Relaxed surfaces of Ni2Nb8O15 (C2/c)

Miller indices refer to the conventional cell with roughly a = 9.8 Å, b = 5.0 Å, c = 20.8 Å, beta = 93.9°. A slab's termination, or an adsorbate's site, needn't be the most stable one. Unless it was free, the lattice is the bulk crystal's, which may come from another functional.

A (10-2) slab (48 Nb, 12 Ni and 90 O atoms), relaxed in r2SCAN with the first 50 atoms held:
150
Lattice="5.2285 0 0 0 28.1597 0 0 0 25.3474" pbc="T T F"
O 4.665 13.669 11.213
O 0.563 27.748 11.213
O 4.496 2.235 11.436
O 0.732 16.314 11.436
O 0.475 10.976 11.472
O 4.753 25.056 11.472
O 0.686 4.973 11.566
O 4.951 8.005 11.557
O 4.543 19.052 11.566
O 0.278 22.085 11.557
Nb 3.922 9.907 11.752
Nb 1.307 23.987 11.752
Nb 1.219 12.89 11.92
Nb 4.009 26.969 11.92
Ni 4.065 4.236 12.014
Ni 1.163 18.316 12.014
Nb 1.007 1.419 12.058
Nb 1.523 6.993 12.078
Nb 4.222 15.499 12.058
Nb 3.706 21.073 12.078
O 3.03 11.742 12.44
O 2.198 25.822 12.44
O 2.221 8.917 12.578
O 3.008 22.997 12.578
O 2.791 0.243 12.674
O 2.438 14.323 12.674
O 3.008 5.649 12.77
O 2.221 19.729 12.77
O 2.198 2.824 12.908
O 3.03 16.904 12.908
Nb 3.706 7.573 13.27
Ni 1.163 10.33 13.334
Nb 4.222 13.147 13.289
Nb 1.523 21.653 13.27
Ni 4.065 24.41 13.334
Nb 1.007 27.227 13.289
Nb 4.009 1.676 13.427
Nb 1.219 15.756 13.427
Nb 1.307 4.659 13.596
Nb 3.922 18.739 13.596
O 0.278 6.561 13.79
O 4.543 9.593 13.782
O 4.951 20.641 13.79
O 0.686 23.673 13.782
O 4.753 3.59 13.875
O 0.732 12.331 13.912
O 0.475 17.67 13.875
O 4.496 26.411 13.912
O 0.563 0.897 14.134
O 4.665 14.977 14.134
O 2.719 0.485 6.765
O 2.509 14.565 6.765
O 3.231 3.114 7.65
O 1.997 5.822 7.679
O 1.998 17.193 7.651
O 3.232 19.901 7.679
O 3.092 8.583 7.805
O 2.137 22.663 7.805
O 2.013 11.518 7.897
O 3.217 25.598 7.897
Ni 1.372 7.662 8.016
Nb 1.534 13.571 8.017
Ni 3.857 21.741 8.017
Nb 3.695 27.651 8.017
Nb 1.834 1.673 8.102
Nb 3.395 15.753 8.102
Nb 3.601 4.949 8.286
Nb 1.628 19.029 8.286
O 5.138 0.863 8.511
Nb 3.685 10.357 8.464
O 0.091 14.942 8.511
Nb 1.544 24.437 8.464
O 4.778 12.17 8.555
O 0.452 26.25 8.556
O 0.262 9.115 8.679
O 4.967 23.195 8.679
O 0.453 3.532 8.857
O 4.776 17.612 8.857
O 4.851 6.291 9.013
O 0.377 20.371 9.013
Nb 3.94 2.228 9.43
Nb 1.289 16.308 9.43
Nb 0.85 10.893 9.475
Ni 3.648 13.556 9.54
Nb 4.379 24.973 9.475
Ni 1.581 27.636 9.54
Nb 1.367 5.113 9.573
Nb 3.861 19.193 9.572
Nb 3.86 8.127 9.755
Nb 1.369 22.207 9.755
O 1.797 12.927 9.992
O 3.431 27.007 9.991
O 3.18 4.151 10.124
O 2.164 6.98 10.116
O 2.588 9.928 10.111
O 2.049 18.23 10.124
O 3.065 21.06 10.116
O 2.64 24.009 10.111
O 2.053 1.474 10.155
O 3.176 15.554 10.154
O 2.64 4.637 15.237
O 3.065 7.586 15.231
O 2.049 10.416 15.223
O 3.176 13.092 15.193
O 2.588 18.717 15.237
O 2.164 21.666 15.231
O 3.18 24.495 15.223
O 2.053 27.172 15.193
O 3.431 1.639 15.356
O 1.797 15.719 15.356
Nb 1.369 6.438 15.592
Nb 3.86 20.518 15.592
Ni 1.581 1.01 15.807
Nb 3.861 9.453 15.775
Ni 3.648 15.09 15.808
Nb 1.367 23.532 15.775
Nb 4.379 3.673 15.872
Nb 1.289 12.338 15.917
Nb 0.85 17.753 15.872
Nb 3.94 26.418 15.917
O 0.377 8.275 16.334
O 4.851 22.355 16.334
O 4.776 11.034 16.491
O 0.453 25.114 16.49
O 4.967 5.451 16.669
O 0.262 19.531 16.668
O 0.452 2.396 16.792
O 0.091 13.703 16.836
O 4.778 16.476 16.792
O 5.138 27.783 16.836
Nb 1.544 4.208 16.884
Nb 3.685 18.288 16.884
Nb 1.628 9.617 17.061
Nb 3.601 23.697 17.061
Nb 3.395 12.893 17.245
Nb 1.834 26.972 17.245
Nb 3.695 0.995 17.33
Ni 3.857 6.905 17.331
Nb 1.534 15.075 17.33
Ni 1.372 20.984 17.332
O 3.217 3.048 17.451
O 2.137 5.983 17.542
O 2.013 17.128 17.45
O 3.092 20.063 17.542
O 3.232 8.744 17.669
O 1.998 11.453 17.697
O 1.997 22.824 17.669
O 3.231 25.532 17.697
O 2.719 0.001 18.582
O 2.509 14.081 18.583

A (10-1) slab (48 Nb, 12 Ni and 90 O atoms, net moment 3.3 μB), relaxed in r2SCAN with the first 70 atoms held:
150
Lattice="5.2285 0 0 0 22.69 0 0 0 30.2963" pbc="T T F"
O 2.221 10.94 12.135
O 0.393 22.285 12.135
O 1.882 3.259 12.24
O 0.732 14.604 12.24
Nb 1.523 8.96 12.312
Nb 1.092 20.305 12.312
Ni 1.451 1.18 12.37
Ni 1.163 12.525 12.37
O 0.686 6.885 12.511
O 1.929 18.23 12.511
O 3.3 0.637 13.041
O 4.543 11.982 13.041
Ni 4.065 6.343 13.181
Nb 3.706 9.908 13.239
Ni 3.777 17.687 13.181
Nb 4.137 21.253 13.239
O 4.496 4.263 13.311
O 3.346 15.608 13.311
O 3.008 7.927 13.417
O 4.835 19.272 13.417
O 0.563 1.697 13.994
O 2.051 13.042 13.994
O 0.278 9.13 14.07
O 2.336 20.475 14.07
Nb 1.007 3.705 14.172
Nb 1.608 15.05 14.172
O 2.198 5.314 14.499
Nb 1.307 7.274 14.528
O 0.416 16.659 14.499
Nb 1.307 18.619 14.528
Nb 4.009 1.202 14.922
Nb 3.834 12.547 14.922
O 2.791 2.806 15.148
O 3.09 10.594 15.145
O 5.052 14.151 15.148
O 4.753 21.939 15.145
O 4.753 6.362 15.152
O 3.09 17.707 15.152
Nb 4.009 4.409 15.375
Nb 3.834 15.754 15.375
O 2.198 0.297 15.797
Nb 1.307 9.682 15.768
O 0.416 11.642 15.797
Nb 1.307 21.027 15.768
Nb 1.007 1.906 16.124
Nb 1.608 13.251 16.124
O 2.336 7.826 16.226
O 0.278 19.171 16.226
O 0.563 3.914 16.303
O 2.051 15.259 16.303
O 4.835 9.029 16.879
O 3.008 20.374 16.879
O 4.496 1.348 16.985
O 3.346 12.693 16.985
Nb 4.137 7.049 17.057
Ni 3.777 10.614 17.115
Nb 3.706 18.394 17.057
Ni 4.065 21.959 17.115
O 3.3 4.974 17.256
O 4.543 16.319 17.256
O 1.929 10.071 17.785
O 0.686 21.416 17.785
Ni 1.451 4.431 17.926
Ni 1.163 15.776 17.926
Nb 1.092 7.996 17.984
Nb 1.523 19.341 17.984
O 1.882 2.352 18.056
O 0.732 13.697 18.056
O 0.393 6.016 18.162
O 2.221 17.361 18.162
O 3.492 0.716 7.235
O 4.918 20.25 7.681
Nb 4.899 22.132 7.753
Ni 4.274 2.169 8.345
Ni 1.376 19.406 8.429
O 0.957 1.972 8.451
O 2.352 21.042 8.509
O 1.84 6.165 8.585
O 0.693 17.586 8.585
Nb 2.124 0.341 8.66
O 3.195 3.515 9.147
O 4.631 14.979 9.197
Nb 3.46 5.547 9.375
Nb 4.272 16.988 9.413
O 4.655 7.266 9.628
O 3.522 10.582 9.558
O 3.004 18.612 9.562
O 0.266 22.242 9.639
Nb 3.986 20.601 9.654
Nb 1.398 3.083 10.185
Nb 1.056 14.47 10.245
O 0.139 4.665 10.317
Nb 3.78 8.864 10.254
O 2.398 16.026 10.298
O 1.955 8.265 10.448
O 0.384 12.579 10.441
Nb 1.342 6.253 10.523
O 0.453 19.604 10.459
O 2.27 1.167 10.551
Nb 1.217 17.655 10.597
Nb 4.057 0.253 11.035
O 4.869 2.181 11.107
Nb 3.917 11.772 11.102
O 2.967 13.478 11.096
Nb 3.615 3.815 11.341
Nb 4.175 15.228 11.335
O 2.949 21.093 11.422
O 3.217 5.846 11.474
O 4.999 9.758 11.488
O 4.558 17.246 11.488
O 4.558 11.055 18.808
O 4.999 18.543 18.808
O 3.217 22.455 18.822
O 2.949 7.208 18.874
Nb 3.615 1.796 18.956
Nb 4.175 13.073 18.961
O 4.869 3.43 19.189
O 2.967 14.823 19.2
Nb 3.917 16.529 19.194
Nb 4.057 5.358 19.261
O 2.27 4.444 19.745
Nb 1.217 10.646 19.7
O 0.453 8.697 19.838
O 1.955 20.036 19.849
Nb 1.342 22.048 19.773
O 0.384 15.722 19.855
O 0.139 0.946 19.979
O 2.398 12.275 19.998
Nb 3.78 19.437 20.043
Nb 1.398 2.528 20.112
Nb 1.056 13.831 20.052
Nb 3.986 7.7 20.642
O 0.266 6.059 20.657
O 3.004 9.689 20.734
O 3.522 17.719 20.738
O 4.655 21.035 20.668
Nb 3.46 0.064 20.921
Nb 4.272 11.313 20.883
O 3.195 2.096 21.149
O 4.631 13.323 21.099
Nb 2.124 5.27 21.636
O 0.693 10.716 21.712
O 1.84 22.136 21.712
O 0.957 3.64 21.845
O 2.352 7.259 21.787
Ni 1.376 8.896 21.867
Ni 4.274 3.442 21.952
Nb 4.899 6.169 22.543
O 4.918 8.051 22.615
O 3.492 4.895 23.061

A (10-1) slab (48 Nb, 12 Ni and 90 O atoms, net moment 0.5 μB), relaxed in r2SCAN with the first 70 atoms held:
150
Lattice="5.2285 0 0 0 22.69 0 0 0 30.2963" pbc="T T F"
O 2.221 10.94 12.135
O 0.393 22.285 12.135
O 1.882 3.259 12.24
O 0.732 14.604 12.24
Nb 1.523 8.96 12.312
Nb 1.092 20.305 12.312
Ni 1.451 1.18 12.37
Ni 1.163 12.525 12.37
O 0.686 6.885 12.511
O 1.929 18.23 12.511
O 3.3 0.637 13.041
O 4.543 11.982 13.041
Ni 4.065 6.343 13.181
Nb 3.706 9.908 13.239
Ni 3.777 17.687 13.181
Nb 4.137 21.253 13.239
O 4.496 4.263 13.311
O 3.346 15.608 13.311
O 3.008 7.927 13.417
O 4.835 19.272 13.417
O 0.563 1.697 13.994
O 2.051 13.042 13.994
O 0.278 9.13 14.07
O 2.336 20.475 14.07
Nb 1.007 3.705 14.172
Nb 1.608 15.05 14.172
O 2.198 5.314 14.499
Nb 1.307 7.274 14.528
O 0.416 16.659 14.499
Nb 1.307 18.619 14.528
Nb 4.009 1.202 14.922
Nb 3.834 12.547 14.922
O 2.791 2.806 15.148
O 3.09 10.594 15.145
O 5.052 14.151 15.148
O 4.753 21.939 15.145
O 4.753 6.362 15.152
O 3.09 17.707 15.152
Nb 4.009 4.409 15.375
Nb 3.834 15.754 15.375
O 2.198 0.297 15.797
Nb 1.307 9.682 15.768
O 0.416 11.642 15.797
Nb 1.307 21.027 15.768
Nb 1.007 1.906 16.124
Nb 1.608 13.251 16.124
O 2.336 7.826 16.226
O 0.278 19.171 16.226
O 0.563 3.914 16.303
O 2.051 15.259 16.303
O 4.835 9.029 16.879
O 3.008 20.374 16.879
O 4.496 1.348 16.985
O 3.346 12.693 16.985
Nb 4.137 7.049 17.057
Ni 3.777 10.614 17.115
Nb 3.706 18.394 17.057
Ni 4.065 21.959 17.115
O 3.3 4.974 17.256
O 4.543 16.319 17.256
O 1.929 10.071 17.785
O 0.686 21.416 17.785
Ni 1.451 4.431 17.926
Ni 1.163 15.776 17.926
Nb 1.092 7.996 17.984
Nb 1.523 19.341 17.984
O 1.882 2.352 18.056
O 0.732 13.697 18.056
O 0.393 6.016 18.162
O 2.221 17.361 18.162
O 3.487 0.732 7.223
O 4.912 20.271 7.669
Nb 4.897 22.154 7.743
Ni 4.258 2.181 8.333
Ni 1.373 19.425 8.394
O 0.948 1.995 8.456
O 2.344 21.063 8.5
O 1.832 6.187 8.58
O 0.681 17.609 8.573
Nb 2.12 0.363 8.655
O 3.196 3.534 9.15
O 4.632 15.007 9.197
Nb 3.45 5.565 9.374
Nb 4.258 17.026 9.397
O 2.992 18.635 9.544
O 4.633 7.303 9.623
O 3.528 10.642 9.555
Nb 3.978 20.622 9.636
O 0.261 22.258 9.631
Nb 1.393 3.1 10.186
Nb 3.757 8.894 10.233
Nb 1.054 14.513 10.24
O 0.134 4.685 10.32
O 2.393 16.054 10.28
O 1.931 8.301 10.429
O 0.381 12.575 10.441
O 2.267 1.18 10.55
Nb 1.337 6.275 10.518
O 0.436 19.625 10.464
Nb 1.204 17.686 10.589
Nb 4.055 0.266 11.033
O 2.967 13.512 11.05
O 4.864 2.194 11.107
Nb 3.913 11.85 11.071
Nb 3.613 3.825 11.34
Nb 4.183 15.275 11.325
O 2.96 21.096 11.42
O 3.214 5.861 11.472
O 4.945 9.778 11.512
O 4.543 17.29 11.473
O 4.543 11.011 18.824
O 4.945 18.523 18.784
O 3.214 22.44 18.824
O 2.96 7.205 18.877
Nb 3.613 1.786 18.956
Nb 4.183 13.026 18.971
O 4.864 3.418 19.189
O 2.967 14.789 19.247
Nb 3.913 16.451 19.225
Nb 4.055 5.345 19.263
O 2.267 4.431 19.747
Nb 1.204 10.615 19.708
O 0.436 8.676 19.832
Nb 1.337 22.026 19.778
O 0.381 15.726 19.855
O 1.931 20 19.867
O 0.134 0.927 19.976
O 2.393 12.247 20.016
Nb 1.393 2.511 20.11
Nb 1.054 13.788 20.056
Nb 3.757 19.407 20.063
O 0.261 6.043 20.665
Nb 3.978 7.679 20.66
O 3.528 17.66 20.741
O 4.633 20.998 20.674
O 2.992 9.666 20.752
Nb 3.45 0.046 20.922
Nb 4.258 11.275 20.9
O 3.196 2.078 21.146
O 4.632 13.294 21.099
Nb 2.12 5.248 21.641
O 0.681 10.693 21.723
O 1.832 22.114 21.716
O 0.948 3.616 21.84
O 2.344 7.238 21.797
Ni 1.373 8.876 21.903
Ni 4.258 3.43 21.963
Nb 4.897 6.147 22.553
O 4.912 8.03 22.627
O 3.487 4.879 23.073

A (20-3) slab (48 Nb, 12 Ni and 90 O atoms, net moment 1.9 μB), relaxed in r2SCAN with the first 65 atoms held:
150
Lattice="5.2285 0 0 2.6142 25.0546 0 0 0 28.8665" pbc="T T F"
O 1.929 17.052 11.687
Nb 4.009 2.939 11.881
Nb 6.32 19.127 11.885
O 4.753 4.898 12.032
O 3.346 14.326 11.976
Nb 1.007 0.339 12.143
O 5.622 21.105 12.085
O 2.051 11.677 12.16
Ni 3.777 16.392 12.242
Ni 6.679 22.616 12.617
O 0.563 2.277 12.699
Nb 1.608 13.615 12.716
O 3.09 9.055 12.827
O 4.835 17.904 12.774
O 7.111 24.682 12.883
Nb 3.834 11.015 12.978
Nb 4.137 19.882 12.974
O 3.3 21.957 13.172
Nb 1.307 8.042 13.266
O 5.644 15.133 13.341
O 2.336 6.133 13.364
O 5.052 12.547 13.504
O 2.336 18.961 13.643
O 5.644 9.96 13.666
Nb 6.536 17.051 13.741
O 3.3 3.137 13.835
Nb 4.137 5.212 14.033
Nb 3.834 14.078 14.03
O 1.882 0.411 14.125
O 4.835 7.19 14.234
O 3.09 16.038 14.181
Nb 1.608 11.478 14.292
O 5.792 22.817 14.309
Ni 1.451 2.477 14.391
Ni 3.777 8.701 14.765
O 2.051 13.416 14.847
O 5.622 3.989 14.922
Nb 6.235 24.755 14.864
O 3.346 10.767 15.031
O 4.753 20.195 14.975
Nb 1.092 5.967 15.123
Nb 4.009 22.155 15.126
O 1.929 8.042 15.321
Nb 6.535 19.182 15.415
O 4.813 1.218 15.49
O 5.506 17.272 15.513
O 2.791 23.686 15.652
O 2.892 5.046 15.792
O 7.427 21.1 15.815
Nb 3.921 3.137 15.89
O 4.543 14.277 15.984
Nb 1.395 0.163 16.178
Nb 3.706 16.351 16.182
O 2.139 2.123 16.329
O 5.961 11.551 16.273
O 3.008 18.329 16.382
Nb 6.235 22.618 16.44
O 4.665 8.902 16.457
Ni 6.392 13.617 16.539
Ni 4.065 19.841 16.914
Nb 4.222 10.84 17.013
O 5.792 24.556 16.996
O 5.704 6.28 17.124
O 2.221 15.128 17.071
O 4.496 21.907 17.18
O 4.899 19.873 7.355
O 3.451 23.052 7.456
O 5.25 11.845 7.723
O 4.456 14.415 7.745
O 5.819 17.102 7.791
Nb 4.849 21.715 7.754
Ni 6.559 18.913 7.989
O 2.32 20.516 8.338
Nb 4.185 16.248 8.444
Nb 6.035 13.48 8.68
Nb 7.291 22.491 8.827
Ni 4.128 24.3 8.783
O 2.946 17.877 8.901
Nb 4.162 11.131 9.049
O 6.143 24.154 8.967
O 4.594 9.041 9.228
O 2.236 15.154 9.187
O 2.73 12.477 9.29
Nb 3.952 19.875 9.359
O 5.653 6.109 9.594
O 5.464 21.512 9.628
Nb 6.4 16.718 9.709
O 2.112 9.792 9.824
O 0.673 0.544 9.945
O 4.547 3.3 9.887
Ni 3.945 5.178 10.022
Nb 1.05 7.971 9.963
Nb 3.996 14.116 9.954
O 5.655 18.724 9.957
O 2.861 6.773 10.358
Ni 6.319 11.447 10.47
O 4.595 16.109 10.523
Nb 0.937 2.497 10.596
O 5.892 13.5 10.778
O 7.483 22.946 10.837
Nb 6.646 24.936 10.831
Nb 3.451 8.657 10.855
O 2.2 4.036 11.092
O 4.463 10.813 11.056
Nb 4.048 21.97 11.125
O 2.936 20.074 11.179
O 2.802 1.398 11.35
Nb 1.245 5.946 11.562
O 4.869 23.849 11.566
O 5.201 7.825 11.653
Nb 1.268 8.223 17.302
Nb 6.758 17.14 17.258
O 5.256 3.373 17.503
O 5.892 19.16 17.501
Nb 3.984 5.241 17.59
O 3.005 12.459 17.617
O 2.432 9.798 17.863
O 5.027 16.181 17.931
Nb 3.914 14.206 17.952
O 0.76 0.404 18.1
O 3.033 7.151 18.079
Nb 1.775 2.542 18.288
Nb 6.327 11.322 18.263
O 5.605 13.191 18.395
O 7.158 22.765 18.384
Nb 4.318 8.699 18.555
O 3.168 20.143 18.655
Ni 6.746 24.843 18.672
O 2.363 4.418 18.797
Nb 4.172 3.229 19.194
Ni 1.281 5.997 19.159
O 4.669 10.608 19.179
O 2.015 17.555 19.182
Nb 3.815 22.192 19.193
O 3.097 1.413 19.349
O 5.92 7.875 19.278
Nb 3.828 16.933 19.295
Nb 6.61 19.593 19.519
O 4.792 5.083 19.568
O 3.537 15.107 19.673
O 0.628 2.178 19.928
O 5.085 23.801 19.867
O 5.549 21.144 19.98
Nb 1.051 0.11 20.109
O 4.729 18.423 20.135
Nb 7.009 22.859 20.482
Nb 3.566 20.15 20.755
O 7.224 19.2 21.343
O 7.78 24.485 21.436
O 3.339 21.954 21.459

A (113) slab (48 Nb, 12 Ni and 90 O atoms), relaxed in r2SCAN with the first 50 atoms held:
150
Lattice="5.7445 0 0 -0.1668 25.7089 0 0 0 25.1847" pbc="T T F"
O 4.317 15.084 11.21
O 4.163 25.477 11.201
O 1.657 16.214 11.263
O 1.438 0.492 11.414
O 4.779 4.857 11.496
O 1.782 5.834 11.503
O 4.449 9.86 11.511
O 1.483 10.689 11.488
O 4.786 20.196 11.471
O 1.742 20.969 11.457
Nb 5.594 22.049 11.641
Nb 2.847 4.02 11.74
Nb 5.35 11.668 11.67
Ni 5.593 6.576 11.759
Nb 2.314 24.433 11.798
Nb 5.363 1.537 11.864
Nb 2.407 14.391 11.865
Ni 2.506 19.283 11.969
Nb 2.532 8.887 12.079
Nb 5.44 16.654 12.054
O 3.661 12.71 12.321
O 3.748 22.956 12.326
O 1.083 3.04 12.421
O 4.02 7.354 12.541
O 0.778 13.218 12.469
O 0.572 23.702 12.644
O 3.814 17.838 12.715
O 3.676 2.307 12.763
O 0.844 8.101 12.859
O 0.931 18.346 12.864
Nb 4.897 14.402 13.131
Nb 2.06 22.169 13.106
Ni 2.086 11.773 13.216
Nb 5.14 3.81 13.32
Nb 2.185 16.665 13.32
Nb 1.912 1.327 13.445
Nb 2.278 6.624 13.386
Ni 4.744 24.481 13.426
Nb 4.743 9.008 13.544
Nb 4.987 19.389 13.514
O 5.725 0.49 13.689
O 2.85 10.087 13.728
O 5.55 10.861 13.713
O 3.109 20.367 13.697
O 0.143 21.197 13.674
O 2.81 25.222 13.682
O 3.321 4.856 13.77
O 2.935 14.842 13.922
O 0.429 5.579 13.983
O 0.275 15.972 13.975
O 1.038 17.811 7.242
O 1.001 2.683 7.357
O 3.944 3.368 7.613
O 1.153 7.142 7.59
O 3.947 8.525 7.61
O 3.799 13.434 7.609
O 3.882 18.807 7.626
O 4.043 23.744 7.719
O 3.761 0.549 7.784
O 1.021 12.686 7.755
O 1.222 22.974 7.819
Ni 2.048 8.867 7.895
Nb 5.171 1.919 8.006
Nb 2.21 24.673 8.02
Nb 5.01 17.21 8.06
Ni 4.972 22.152 8.147
Nb 5.071 7.022 8.212
Nb 1.958 19.339 8.221
Nb 4.864 11.711 8.344
Nb 2.157 14.157 8.269
Nb 2.157 4.13 8.356
O 0.572 15.432 8.416
O 0.623 0.051 8.459
O 3.548 5.778 8.471
O 0.532 9.98 8.471
O 3.234 16.034 8.491
O 0.385 20.577 8.754
O 3.155 10.813 8.96
O 3.287 21.041 8.984
O 0.427 5.027 9.051
Ni 4.493 14.589 9.297
Nb 1.527 17.115 9.304
Nb 4.47 24.897 9.263
Nb 4.558 9.283 9.443
Nb 1.832 6.504 9.516
Nb 4.604 19.418 9.501
Ni 1.883 1.094 9.577
Nb 4.4 4.04 9.635
Nb 1.29 11.536 9.621
Nb 1.607 22.128 9.686
O 2.564 2.869 9.913
O 5.148 12.797 9.947
O 2.687 23.782 9.898
O 5.369 2.179 9.957
O -0.008 7.512 10.04
O 2.045 13.43 10.028
O 5.503 23.169 9.955
O 5.302 17.503 10.134
O 2.689 18.694 10.059
O 2.852 8.203 10.232
O 1.74 22.853 14.953
O 1.903 12.362 15.126
O 5.034 13.553 15.05
O 4.6 23.545 15.144
O 5.135 3.169 15.228
O 4.833 7.887 15.23
O 2.547 17.626 15.157
O 5.188 18.26 15.238
O 2.195 2.479 15.272
O 1.905 7.275 15.286
Nb 0.359 1.308 15.55
Nb 2.985 8.929 15.498
Ni 2.876 4.254 15.608
Nb 3.302 19.52 15.564
Nb -0.013 11.639 15.684
Nb 0.034 21.773 15.741
Nb 2.759 24.553 15.669
Nb 0.122 6.16 15.921
Nb 3.065 13.941 15.881
Ni 0.1 16.468 15.887
O 4.331 0.321 16.134
O 1.305 10.016 16.201
O 1.437 20.244 16.225
O 4.208 10.479 16.43
O 4.136 5.296 16.726
O 1.358 15.022 16.694
O 4.06 21.076 16.713
O 1.044 25.278 16.713
Nb 2.602 1.218 16.829
O 4.019 15.624 16.769
Nb 5.472 19.345 16.84
Nb 2.435 16.9 16.915
Ni 5.364 8.904 17.038
Nb 2.634 11.717 16.963
Nb 5.266 24.035 16.972
Nb 5.326 13.847 17.125
Nb 5.332 3.428 17.179
Nb 2.382 6.383 17.165
Ni 2.545 22.191 17.29
O 0.998 4.798 17.4
O 3.37 8.083 17.365
O 3.571 18.37 17.43
O 0.548 7.312 17.466
O 0.815 1.979 17.572
O 0.71 12.249 17.559
O 0.792 17.622 17.575
O 0.645 22.532 17.574
O 3.439 23.915 17.595
O 3.758 2.664 17.827
O 3.554 13.245 17.943
